Relaxed structures from a DFT study of these cases:
- AlCl3 adsorbed on amorphous Si3N4 with 4.3 NH2 and 4.3 NH per nm²
- the reaction N-H* + AlCl3 → N-AlCl2* + HCl on amorphous Si3N4 with 4.3 NH2 and 4.3 NH per nm²

They can include metastable forms and reference structures, such as a clean host or a free molecule. Learned potentials proposed many of the starting structures, and made any amorphous part.

A slab (AlCl3H28N46Si31), relaxed in r2SCAN+rVV10 with the first 39 atoms held:
109
Lattice="10.7284 0 0 0.5929 10.8538 0 0 0 27.5" pbc="T T F"
H 2.188 4.547 6
H 5.754 2.33 6.18
H 10.494 4.26 6.169
H 3.997 7.335 6.398
H 6.981 8.052 6.418
H 3.483 2.948 6.589
H 6.258 10.457 6.727
H 5.228 4.858 6.786
Si 1.007 4.578 6.898
H 1.956 8.568 7.009
H 10.335 1.802 7.178
N 3.734 6.919 7.282
Si 5.192 1.868 7.478
N 3.711 2.662 7.536
N 8.811 6.255 7.483
H 2.967 10.382 7.474
N 5.474 0.144 7.553
H 8.732 0.884 7.606
H 11.187 8.916 7.608
N 0.959 6.191 7.706
Si 7.428 7.49 7.714
N 8.138 0.096 7.828
Si 4.791 5.75 7.882
Si 2.231 7.385 7.867
N 10.335 8.554 8.019
N 1.193 3.546 8.276
Si 10.277 6.88 8.401
N 3.258 10.443 8.433
Si 10.619 2.415 8.501
N 6.178 6.616 8.522
Si 6.696 0.455 8.708
N 6.376 2.136 8.84
Si 2.89 3.427 8.774
Si 9.291 9.658 8.783
Si 8.696 4.95 8.914
N 7.897 8.588 8.904
N 9.094 3.269 8.985
N 3.942 4.813 9.137
N 2.371 7.853 9.543
Si 2.256 0.791 9.621
N 0.534 1.138 9.566
Si 3.489 9.26 9.627
Si 7.494 3.033 9.844
N 9.803 5.945 9.783
N 7.272 4.744 9.886
N 3.075 2.255 9.993
N 4.981 8.628 9.998
Si 6.64 8.921 10.04
Si 6.43 6.205 10.22
N 7.102 10.535 10.342
N 9.647 10.507 10.323
Si 3.934 5.089 10.823
N 3.406 10.547 10.818
Si 10.509 0.297 10.911
Si 1.975 7.05 11.078
N 7.03 7.603 11.113
N 5.016 6.284 11.248
N 2.312 5.339 11.28
Si 10.028 5.746 11.45
N 7.779 2.477 11.467
Si 8.414 10.337 11.518
Si 3.65 2.451 11.617
N 4.647 3.783 11.588
Si 4.715 7.946 11.616
N 11.102 7.078 11.664
N 0.939 9.72 11.675
N 10.524 4.135 11.89
N 3.03 7.984 12.128
N 4.726 1.267 12.238
N 10.475 1.377 12.279
Si 9.416 2.785 12.31
Si 10.617 8.554 12.343
Si 4.366 10.708 12.28
Si 1.459 4.283 12.415
N 8.963 8.867 12.384
Si 6.436 1.775 12.549
H 5.111 3.989 12.471
N 8.714 6.031 12.504
N 2.228 2.715 12.576
Si 7.908 7.517 12.571
N 5.234 9.276 12.605
Si 2.17 9.359 12.809
N 7.335 0.368 12.883
Si 1.265 1.434 13.248
H 8.664 5.401 13.297
N 2.909 10.829 13.327
H 5.795 9.133 13.441
N 6.173 2.882 13.825
H 8.052 10.788 13.786
N 8.982 3.167 13.945
N 1.492 5.18 13.9
N 0.919 8.545 13.876
H 1.187 7.555 14.003
N 7.037 7.668 14.049
H 6.941 3.42 14.203
H 2.426 5.41 14.22
H 6.407 6.916 14.299
H 8.576 2.378 14.442
H 5.452 2.674 14.499
H 9.824 3.394 14.466
H 0.981 4.798 14.686
N 0.813 1.933 14.825
H 7.634 7.858 14.849
H 0.084 1.386 15.272
H 1.595 1.993 15.467
Al 11.022 8.928 15.638
Cl 9.658 10.592 15.658
Cl 9.923 7.153 16.12
Cl 1.998 9.282 16.836

A slab (AlCl3H28N46Si31), relaxed in r2SCAN+rVV10 with the first 39 atoms held:
109
Lattice="10.7284 0 0 0.5929 10.8538 0 0 0 27.5" pbc="T T F"
H 2.188 4.547 6
H 5.754 2.33 6.18
H 10.494 4.26 6.169
H 3.997 7.335 6.398
H 6.981 8.052 6.418
H 3.483 2.948 6.589
H 6.258 10.457 6.727
H 5.228 4.858 6.786
Si 1.007 4.578 6.898
H 1.956 8.568 7.009
H 10.335 1.802 7.178
N 3.734 6.919 7.282
Si 5.192 1.868 7.478
N 3.711 2.662 7.536
N 8.811 6.255 7.483
H 2.967 10.382 7.474
N 5.474 0.144 7.553
H 8.732 0.884 7.606
H 11.187 8.916 7.608
N 0.959 6.191 7.706
Si 7.428 7.49 7.714
N 8.138 0.096 7.828
Si 4.791 5.75 7.882
Si 2.231 7.385 7.867
N 10.335 8.554 8.019
N 1.193 3.546 8.276
Si 10.277 6.88 8.401
N 3.258 10.443 8.433
Si 10.619 2.415 8.501
N 6.178 6.616 8.522
Si 6.696 0.455 8.708
N 6.376 2.136 8.84
Si 2.89 3.427 8.774
Si 9.291 9.658 8.783
Si 8.696 4.95 8.914
N 7.897 8.588 8.904
N 9.094 3.269 8.985
N 3.942 4.813 9.137
N 2.371 7.853 9.543
Si 2.257 0.791 9.621
N 0.535 1.134 9.562
Si 3.491 9.258 9.625
Si 7.495 3.032 9.843
N 9.795 5.967 9.782
N 7.275 4.744 9.889
N 3.067 2.26 10.003
N 4.984 8.626 9.995
Si 6.641 8.92 10.041
Si 6.428 6.203 10.219
N 7.106 10.533 10.343
N 9.65 10.504 10.322
Si 3.928 5.085 10.827
N 3.412 10.545 10.816
Si 10.513 0.293 10.906
Si 1.985 7.038 11.086
N 7.029 7.601 11.116
N 5.014 6.281 11.243
N 2.302 5.326 11.276
Si 10.026 5.737 11.437
N 7.787 2.474 11.463
Si 8.42 10.328 11.517
Si 3.649 2.454 11.63
N 4.648 3.785 11.595
Si 4.722 7.942 11.614
N 0.394 7.044 11.724
N 0.944 9.711 11.665
N 10.521 4.12 11.812
N 3.037 7.986 12.122
N 4.738 1.271 12.236
N 10.484 1.375 12.272
Si 9.43 2.786 12.287
Si 4.387 10.709 12.269
Si 1.44 4.266 12.418
Si 10.634 8.546 12.357
N 8.979 8.853 12.381
Si 6.45 1.772 12.547
H 5.102 3.999 12.48
N 8.723 6.023 12.505
N 2.233 2.717 12.61
Si 7.915 7.509 12.57
N 5.247 9.274 12.597
Si 2.192 9.374 12.789
N 7.341 0.358 12.878
Si 1.268 1.413 13.26
H 8.619 5.353 13.26
N 2.938 10.833 13.316
H 5.813 9.134 13.43
N 6.206 2.875 13.828
H 8.069 10.79 13.786
N 9.037 3.209 13.923
N 0.952 8.587 13.887
N 1.413 4.992 13.98
H 1.28 7.626 14.048
N 7.046 7.669 14.047
H 6.972 3.428 14.185
H 0.602 5.51 14.293
H 6.393 6.938 14.3
H 9.874 3.517 14.412
H 8.648 2.451 14.475
H 5.494 2.677 14.514
H 1.747 4.418 14.742
H 7.636 7.864 14.849
N 0.794 1.765 14.865
H 10.64 1.375 15.17
H 1.49 1.533 15.563
Al 11.017 8.958 15.641
Cl 9.535 10.515 15.688
Cl 10.02 7.096 16.058
Cl 1.939 9.396 16.881

A slab (AlCl3H28N46Si31), relaxed in r2SCAN+rVV10 with the first 39 atoms held:
109
Lattice="10.7284 0 0 0.5929 10.8538 0 0 0 27.5" pbc="T T F"
H 2.188 4.547 6
H 5.754 2.33 6.18
H 10.494 4.26 6.169
H 3.997 7.335 6.398
H 6.981 8.052 6.418
H 3.483 2.948 6.589
H 6.258 10.457 6.727
H 5.228 4.858 6.786
Si 1.007 4.578 6.898
H 1.956 8.568 7.009
H 10.335 1.802 7.178
N 3.734 6.919 7.282
Si 5.192 1.868 7.478
N 3.711 2.662 7.536
N 8.811 6.255 7.483
H 2.967 10.382 7.474
N 5.474 0.144 7.553
H 8.732 0.884 7.606
H 11.187 8.916 7.608
N 0.959 6.191 7.706
Si 7.428 7.49 7.714
N 8.138 0.096 7.828
Si 4.791 5.75 7.882
Si 2.231 7.385 7.867
N 10.335 8.554 8.019
N 1.193 3.546 8.276
Si 10.277 6.88 8.401
N 3.258 10.443 8.433
Si 10.619 2.415 8.501
N 6.178 6.616 8.522
Si 6.696 0.455 8.708
N 6.376 2.136 8.84
Si 2.89 3.427 8.774
Si 9.291 9.658 8.783
Si 8.696 4.95 8.914
N 7.897 8.588 8.904
N 9.094 3.269 8.985
N 3.942 4.813 9.137
N 2.371 7.853 9.543
Si 2.272 0.796 9.615
N 0.55 1.141 9.562
Si 3.491 9.261 9.632
Si 7.492 3.032 9.84
N 9.786 5.98 9.784
N 7.274 4.741 9.888
N 3.09 2.263 9.994
N 4.985 8.627 10.003
Si 6.645 8.916 10.046
Si 6.425 6.201 10.216
N 7.112 10.53 10.346
N 9.654 10.529 10.307
Si 3.935 5.09 10.829
N 3.44 10.565 10.808
Si 10.54 0.251 10.888
Si 1.971 7.07 11.115
N 7.044 7.583 11.097
N 5.013 6.286 11.245
N 2.315 5.339 11.315
Si 10.019 5.759 11.433
N 7.793 2.473 11.467
Si 8.438 10.337 11.508
Si 3.688 2.443 11.608
N 4.667 3.789 11.602
Si 4.709 7.946 11.623
N 0.978 9.67 11.603
N 10.514 4.108 11.738
N 0.389 7.04 11.775
N 3.042 7.994 12.147
N 4.762 1.265 12.233
Si 9.457 2.763 12.221
N 10.501 1.354 12.26
Si 1.421 4.212 12.327
N 8.97 8.866 12.349
Si 4.393 10.703 12.265
Si 10.642 8.575 12.43
H 5.112 4.028 12.483
N 8.704 6.003 12.506
Si 7.924 7.516 12.545
Si 6.473 1.763 12.58
N 2.242 2.694 12.557
N 5.271 9.276 12.592
N 7.422 0.387 12.901
Si 2.146 9.361 12.853
Si 1.296 1.391 13.198
N 2.946 10.834 13.313
H 8.967 5.737 13.461
H 5.775 9.104 13.46
H 7.948 10.694 13.747
N 6.164 2.795 13.92
N 9.199 3.121 13.926
N 0.857 8.824 13.874
N 1.209 4.715 14.005
N 7.077 7.674 14.042
H 8.564 3.905 14.055
H 0.821 5.65 14.113
H 6.533 6.871 14.336
H 8.8 2.341 14.449
H 5.301 2.591 14.406
H 6.86 3.068 14.595
H 2.068 4.703 14.556
H 0.905 8.219 14.681
N 0.82 1.838 14.835
H 7.682 7.916 14.819
H 0.169 1.162 15.239
Al 10.67 3.642 15.427
H 1.63 1.821 15.457
Cl 9.574 5.666 15.629
Cl 9.289 2.475 16.779
Cl 1.619 3.975 16.859

A slab (AlCl3H28N46Si31), relaxed in r2SCAN+rVV10 with the first 39 atoms held:
109
Lattice="10.7284 0 0 0.5929 10.8538 0 0 0 27.5" pbc="T T F"
H 2.188 4.547 6
H 5.754 2.33 6.18
H 10.494 4.26 6.169
H 3.997 7.335 6.398
H 6.981 8.052 6.418
H 3.483 2.948 6.589
H 6.258 10.457 6.727
H 5.228 4.858 6.786
Si 1.007 4.578 6.898
H 1.956 8.568 7.009
H 10.335 1.802 7.178
N 3.734 6.919 7.282
Si 5.192 1.868 7.478
N 3.711 2.662 7.536
N 8.811 6.255 7.483
H 2.967 10.382 7.474
N 5.474 0.144 7.553
H 8.732 0.884 7.606
H 11.187 8.916 7.608
N 0.959 6.191 7.706
Si 7.428 7.49 7.714
N 8.138 0.096 7.828
Si 4.791 5.75 7.882
Si 2.231 7.385 7.867
N 10.335 8.554 8.019
N 1.193 3.546 8.276
Si 10.277 6.88 8.401
N 3.258 10.443 8.433
Si 10.619 2.415 8.501
N 6.178 6.616 8.522
Si 6.696 0.455 8.708
N 6.376 2.136 8.84
Si 2.89 3.427 8.774
Si 9.291 9.658 8.783
Si 8.696 4.95 8.914
N 7.897 8.588 8.904
N 9.094 3.269 8.985
N 3.942 4.813 9.137
N 2.371 7.853 9.543
N 0.538 1.128 9.548
Si 2.258 0.798 9.608
Si 3.478 9.26 9.637
Si 7.498 3.03 9.836
N 9.798 5.97 9.785
N 7.272 4.737 9.881
N 3.077 2.258 9.992
N 4.979 8.651 10.016
Si 6.647 8.911 10.041
Si 6.432 6.199 10.216
N 7.101 10.529 10.344
N 9.64 10.502 10.317
Si 3.914 5.099 10.825
N 3.394 10.57 10.832
Si 10.519 0.249 10.87
Si 1.956 7.068 11.112
N 7.046 7.584 11.089
N 5.012 6.282 11.228
N 2.288 5.347 11.283
Si 10.015 5.761 11.445
N 7.799 2.47 11.457
Si 8.414 10.336 11.522
Si 3.663 2.449 11.611
N 4.615 3.802 11.613
Si 4.722 7.93 11.618
N 0.978 9.687 11.618
N 10.511 4.127 11.802
N 11.099 7.064 11.775
N 3.046 7.986 12.146
N 4.761 1.276 12.21
N 10.466 1.355 12.226
Si 4.447 10.697 12.213
Si 9.424 2.788 12.267
Si 1.428 4.254 12.381
Si 10.62 8.59 12.447
N 8.939 8.864 12.38
N 2.202 2.686 12.546
H 5.096 3.999 12.491
N 8.686 6.005 12.489
Si 6.47 1.793 12.56
Si 7.892 7.504 12.575
N 5.305 9.263 12.569
Si 2.157 9.341 12.837
N 7.399 0.405 12.902
Si 1.236 1.402 13.13
H 8.63 5.361 13.268
N 3.002 10.828 13.372
H 5.442 9.155 13.569
H 7.823 10.701 13.73
N 6.211 2.925 13.803
N 9.101 3.194 13.919
N 0.864 8.856 13.874
N 1.355 4.772 14.027
N 7.071 7.487 14.063
H 7 3.44 14.163
H 1.06 5.724 14.208
H 9.883 3.677 14.353
H 8.756 2.467 14.532
H 5.508 2.72 14.506
H 6.749 6.629 14.481
H 2.169 4.556 14.592
H 0.92 8.344 14.741
H 6.902 8.279 14.662
N 0.966 1.486 14.862
H 0.181 0.926 15.186
Al 2.755 0.452 15.347
H 0.923 2.411 15.276
Cl 5.391 10.358 15.467
Cl 3.543 2.449 15.869
Cl 2.322 10.038 16.744

A slab (AlCl3H28N46Si31), relaxed in r2SCAN+rVV10 with the first 39 atoms held:
109
Lattice="10.7284 0 0 0.5929 10.8538 0 0 0 27.5" pbc="T T F"
H 2.188 4.547 6
H 5.754 2.33 6.18
H 10.494 4.26 6.169
H 3.997 7.335 6.398
H 6.981 8.052 6.418
H 3.483 2.948 6.589
H 6.258 10.457 6.727
H 5.228 4.858 6.786
Si 1.007 4.578 6.898
H 1.956 8.568 7.009
H 10.335 1.802 7.178
N 3.734 6.919 7.282
Si 5.192 1.868 7.478
N 3.711 2.662 7.536
N 8.811 6.255 7.483
H 2.967 10.382 7.474
N 5.474 0.144 7.553
H 8.732 0.884 7.606
H 11.187 8.916 7.608
N 0.959 6.191 7.706
Si 7.428 7.49 7.714
N 8.138 0.096 7.828
Si 4.791 5.75 7.882
Si 2.231 7.385 7.867
N 10.335 8.554 8.019
N 1.193 3.546 8.276
Si 10.277 6.88 8.401
N 3.258 10.443 8.433
Si 10.619 2.415 8.501
N 6.178 6.616 8.522
Si 6.696 0.455 8.708
N 6.376 2.136 8.84
Si 2.89 3.427 8.774
Si 9.291 9.658 8.783
Si 8.696 4.95 8.914
N 7.897 8.588 8.904
N 9.094 3.269 8.985
N 3.942 4.813 9.137
N 2.371 7.853 9.543
Si 2.255 0.799 9.608
N 0.535 1.13 9.553
Si 3.473 9.262 9.643
Si 7.498 3.031 9.837
N 9.8 5.966 9.784
N 7.272 4.739 9.882
N 3.078 2.257 9.99
N 4.979 8.663 10.03
Si 6.647 8.913 10.039
Si 6.43 6.201 10.217
N 7.102 10.53 10.347
N 9.64 10.507 10.318
Si 3.92 5.097 10.823
N 3.384 10.575 10.835
Si 10.523 0.243 10.88
Si 1.955 7.062 11.105
N 7.037 7.59 11.092
N 5.011 6.285 11.23
N 2.292 5.34 11.275
Si 10.012 5.756 11.446
N 7.797 2.469 11.458
Si 8.417 10.332 11.52
Si 3.67 2.447 11.605
N 4.633 3.796 11.599
Si 4.725 7.937 11.627
N 0.966 9.67 11.616
N 10.51 4.123 11.815
N 11.098 7.055 11.771
N 3.045 7.977 12.132
N 4.753 1.264 12.213
N 10.478 1.353 12.24
Si 4.418 10.694 12.231
Si 9.426 2.78 12.275
Si 1.432 4.256 12.378
Si 10.612 8.578 12.445
N 8.933 8.86 12.378
H 5.107 3.995 12.479
N 8.681 6.004 12.486
Si 6.466 1.786 12.553
N 2.223 2.699 12.552
Si 7.884 7.502 12.578
N 5.288 9.268 12.619
Si 2.145 9.309 12.836
N 7.404 0.404 12.902
Si 1.253 1.414 13.138
H 8.622 5.358 13.264
N 2.943 10.809 13.364
H 5.208 9.087 13.623
H 7.868 10.698 13.733
N 6.198 2.917 13.8
N 9.088 3.184 13.925
N 0.854 8.828 13.876
N 1.357 4.809 14.017
N 7.089 7.461 14.078
H 6.984 3.434 14.165
H 0.956 5.728 14.16
H 9.874 3.64 14.377
H 8.722 2.457 14.526
H 5.513 2.672 14.505
H 2.232 4.769 14.529
H 6.723 6.604 14.459
H 6.787 8.254 14.619
H 0.92 8.286 14.724
N 1.005 1.571 14.866
H 0.107 1.278 15.235
H 1.235 2.48 15.256
Al 2.375 0.045 15.432
Cl 4.005 8.896 15.49
Cl 3.962 1.434 15.919
Cl 1.567 10.392 17.009

A slab (AlCl3H28N46Si31), relaxed in r2SCAN+rVV10 with the first 39 atoms held:
109
Lattice="10.7284 0 0 0.5929 10.8538 0 0 0 27.5" pbc="T T F"
H 2.188 4.547 6
H 5.754 2.33 6.18
H 10.494 4.26 6.169
H 3.997 7.335 6.398
H 6.981 8.052 6.418
H 3.483 2.948 6.589
H 6.258 10.457 6.727
H 5.228 4.858 6.786
Si 1.007 4.578 6.898
H 1.956 8.568 7.009
H 10.335 1.802 7.178
N 3.734 6.919 7.282
Si 5.192 1.868 7.478
N 3.711 2.662 7.536
N 8.811 6.255 7.483
H 2.967 10.382 7.474
N 5.474 0.144 7.553
H 8.732 0.884 7.606
H 11.187 8.916 7.608
N 0.959 6.191 7.706
Si 7.428 7.49 7.714
N 8.138 0.096 7.828
Si 4.791 5.75 7.882
Si 2.231 7.385 7.867
N 10.335 8.554 8.019
N 1.193 3.546 8.276
Si 10.277 6.88 8.401
N 3.258 10.443 8.433
Si 10.619 2.415 8.501
N 6.178 6.616 8.522
Si 6.696 0.455 8.708
N 6.376 2.136 8.84
Si 2.89 3.427 8.774
Si 9.291 9.658 8.783
Si 8.696 4.95 8.914
N 7.897 8.588 8.904
N 9.094 3.269 8.985
N 3.942 4.813 9.137
N 2.371 7.853 9.543
Si 2.257 0.792 9.621
N 0.534 1.134 9.562
Si 3.49 9.259 9.626
Si 7.494 3.033 9.844
N 9.798 5.955 9.781
N 7.274 4.745 9.888
N 3.066 2.261 10.003
N 4.983 8.628 9.996
Si 6.641 8.922 10.041
Si 6.429 6.205 10.219
N 7.105 10.534 10.343
N 9.65 10.505 10.323
Si 3.932 5.086 10.825
N 3.41 10.547 10.816
Si 10.513 0.295 10.909
Si 1.982 7.041 11.083
N 7.029 7.603 11.115
N 5.015 6.283 11.245
N 2.309 5.328 11.28
Si 10.025 5.745 11.44
N 7.783 2.477 11.466
Si 8.419 10.332 11.518
Si 3.649 2.457 11.628
N 4.653 3.784 11.589
Si 4.72 7.944 11.614
N 11.112 7.062 11.687
N 0.941 9.718 11.676
N 10.52 4.133 11.855
N 3.036 7.987 12.121
N 4.731 1.27 12.238
N 10.486 1.381 12.272
Si 9.423 2.785 12.3
Si 4.377 10.709 12.273
Si 1.441 4.282 12.428
Si 10.628 8.548 12.351
N 8.973 8.859 12.384
Si 6.444 1.773 12.547
H 5.112 3.996 12.472
N 8.721 6.03 12.506
N 2.238 2.73 12.612
Si 7.911 7.514 12.572
N 5.242 9.276 12.599
Si 2.183 9.365 12.801
N 7.339 0.363 12.881
Si 1.269 1.428 13.258
H 8.629 5.366 13.269
N 2.925 10.832 13.32
H 5.802 9.136 13.436
N 6.189 2.877 13.828
H 8.059 10.787 13.786
N 9.011 3.181 13.938
N 1.4 5.108 13.946
N 0.944 8.549 13.879
H 1.25 7.571 14.005
N 7.04 7.669 14.049
H 6.951 3.426 14.199
H 6.394 6.93 14.297
H 8.586 2.409 14.443
H 9.868 3.383 14.449
H 0.515 5.254 14.412
H 5.47 2.673 14.505
H 2.088 4.844 14.637
N 0.783 1.843 14.845
H 7.632 7.857 14.851
H 10.735 1.313 15.225
H 1.531 1.833 15.528
Al 11.029 8.905 15.639
Cl 9.601 10.512 15.675
Cl 9.978 7.081 16.077
Cl 1.97 9.294 16.87

A slab (H28N46Si31), relaxed in r2SCAN+rVV10 with the first 39 atoms held:
105
Lattice="10.7284 0 0 0.5929 10.8538 0 0 0 27.5" pbc="T T F"
H 2.188 4.547 6
H 5.754 2.33 6.18
H 10.494 4.26 6.169
H 3.997 7.335 6.398
H 6.981 8.052 6.418
H 3.483 2.948 6.589
H 6.258 10.457 6.727
H 5.228 4.858 6.786
Si 1.007 4.578 6.898
H 1.956 8.568 7.009
H 10.335 1.802 7.178
N 3.734 6.919 7.282
Si 5.192 1.868 7.478
N 3.711 2.662 7.536
N 8.811 6.255 7.483
H 2.967 10.382 7.474
N 5.474 0.144 7.553
H 8.732 0.884 7.606
H 11.187 8.916 7.608
N 0.959 6.191 7.706
Si 7.428 7.49 7.714
N 8.138 0.096 7.828
Si 4.791 5.75 7.882
Si 2.231 7.385 7.867
N 10.335 8.554 8.019
N 1.193 3.546 8.276
Si 10.277 6.88 8.401
N 3.258 10.443 8.433
Si 10.619 2.415 8.501
N 6.178 6.616 8.522
Si 6.696 0.455 8.708
N 6.376 2.136 8.84
Si 2.89 3.427 8.774
Si 9.291 9.658 8.783
Si 8.696 4.95 8.914
N 7.897 8.588 8.904
N 9.094 3.269 8.985
N 3.942 4.813 9.137
N 2.371 7.853 9.543
Si 2.26 0.795 9.617
N 0.538 1.136 9.561
Si 3.486 9.261 9.628
Si 7.497 3.029 9.837
N 9.801 5.96 9.785
N 7.273 4.739 9.889
N 3.073 2.262 10
N 4.979 8.624 10
Si 6.639 8.916 10.039
Si 6.425 6.198 10.215
N 7.1 10.53 10.345
N 9.644 10.519 10.316
Si 3.917 5.097 10.823
N 3.427 10.558 10.807
Si 10.523 0.268 10.898
Si 1.96 7.07 11.098
N 7.038 7.588 11.096
N 5.013 6.282 11.248
N 2.292 5.348 11.272
Si 10.039 5.743 11.447
N 7.79 2.459 11.457
Si 8.423 10.339 11.511
Si 3.647 2.448 11.627
N 4.625 3.792 11.601
Si 4.7 7.942 11.614
N 0.965 9.685 11.614
N 11.106 7.06 11.747
N 10.532 4.111 11.817
N 3.033 7.986 12.148
N 4.74 1.27 12.244
N 10.477 1.355 12.27
Si 9.439 2.778 12.274
Si 4.379 10.704 12.261
Si 1.458 4.263 12.396
Si 10.636 8.575 12.421
N 8.956 8.865 12.376
Si 6.451 1.778 12.537
H 5.093 4.013 12.475
N 8.719 6.016 12.5
Si 7.921 7.506 12.539
N 2.217 2.694 12.59
N 5.265 9.275 12.585
Si 2.142 9.364 12.842
N 7.384 0.392 12.9
Si 1.265 1.39 13.231
H 8.613 5.341 13.249
N 2.947 10.826 13.316
H 5.755 9.112 13.457
H 7.839 10.667 13.716
N 6.203 2.89 13.816
N 9.028 3.218 13.909
N 0.858 8.802 13.876
N 1.47 5 13.957
H 1.815 5.945 14.03
N 7.04 7.627 14.035
H 6.967 3.44 14.177
H 6.428 6.851 14.258
H 9.86 3.552 14.388
H 8.658 2.45 14.457
H 5.44 2.748 14.459
H 0.952 8.103 14.599
H 1.76 4.432 14.738
N 0.78 1.782 14.844
H 7.634 7.801 14.836
H 10.682 1.281 15.145
H 1.511 1.594 15.519

A slab (AlCl2H27N46Si31), relaxed in r2SCAN+rVV10 with the first 39 atoms held:
107
Lattice="10.7284 0 0 0.5929 10.8538 0 0 0 27.5" pbc="T T F"
H 2.188 4.547 6
H 5.754 2.33 6.18
H 10.494 4.26 6.169
H 3.997 7.335 6.398
H 6.981 8.052 6.418
H 3.483 2.948 6.589
H 6.258 10.457 6.727
H 5.228 4.858 6.786
Si 1.007 4.578 6.898
H 1.956 8.568 7.009
H 10.335 1.802 7.178
N 3.734 6.919 7.282
Si 5.192 1.868 7.478
N 3.711 2.662 7.536
N 8.811 6.255 7.483
H 2.967 10.382 7.474
N 5.474 0.144 7.553
H 8.732 0.884 7.606
H 11.187 8.916 7.608
N 0.959 6.191 7.706
Si 7.428 7.49 7.714
N 8.138 0.096 7.828
Si 4.791 5.75 7.882
Si 2.231 7.385 7.867
N 10.335 8.554 8.019
N 1.193 3.546 8.276
Si 10.277 6.88 8.401
N 3.258 10.443 8.433
Si 10.619 2.415 8.501
N 6.178 6.616 8.522
Si 6.696 0.455 8.708
N 6.376 2.136 8.84
Si 2.89 3.427 8.774
Si 9.291 9.658 8.783
Si 8.696 4.95 8.914
N 7.897 8.588 8.904
N 9.094 3.269 8.985
N 3.942 4.813 9.137
N 2.371 7.853 9.543
N 0.548 1.134 9.537
Si 2.272 0.796 9.612
Si 3.491 9.255 9.624
Si 7.496 3.034 9.836
N 9.8 5.974 9.792
N 7.272 4.743 9.884
N 3.055 2.277 10.023
N 4.983 8.616 9.993
Si 6.64 8.917 10.041
Si 6.427 6.203 10.219
N 7.093 10.535 10.343
N 9.629 10.537 10.298
Si 10.527 0.247 10.843
Si 3.908 5.095 10.827
N 3.459 10.563 10.794
Si 1.958 7.064 11.106
N 7.032 7.596 11.111
N 5.013 6.275 11.242
N 2.282 5.335 11.288
N 7.789 2.486 11.463
Si 10.026 5.767 11.455
N 0.999 9.656 11.5
Si 8.419 10.346 11.505
N 4.598 3.801 11.636
Si 4.716 7.935 11.612
Si 3.636 2.45 11.654
N 10.507 4.124 11.818
N 0.385 7.066 11.803
N 3.043 7.98 12.132
N 10.475 1.338 12.22
Si 4.416 10.7 12.241
N 4.747 1.281 12.251
Si 9.434 2.77 12.264
N 8.977 8.882 12.346
Si 1.418 4.258 12.413
Si 10.655 8.623 12.425
Si 6.46 1.786 12.548
H 5.085 4.022 12.499
N 8.695 6.025 12.498
N 2.191 2.69 12.648
Si 7.931 7.537 12.558
N 5.274 9.27 12.579
Si 2.158 9.36 12.774
N 7.371 0.389 12.88
Si 1.256 1.319 13.157
H 8.622 5.385 13.277
N 2.964 10.819 13.269
H 5.792 9.115 13.438
N 6.222 2.903 13.825
H 8.057 10.787 13.778
N 9.113 3.165 13.926
N 0.867 8.93 13.87
N 1.313 4.865 14.031
H 1.03 5.834 14.134
N 7.117 7.714 14.066
H 7.002 3.441 14.171
H 9.843 3.712 14.374
H 5.535 2.692 14.532
H 6.594 6.944 14.459
H 8.699 2.487 14.552
H 2.135 4.714 14.601
N 0.631 1.148 14.838
H 7.644 8.186 14.792
H 10.587 1.778 15.041
Al 0.663 10.071 15.256
H 1.36 1.314 15.53
Cl 9.333 10.353 15.851
Cl 1.932 9.721 16.928
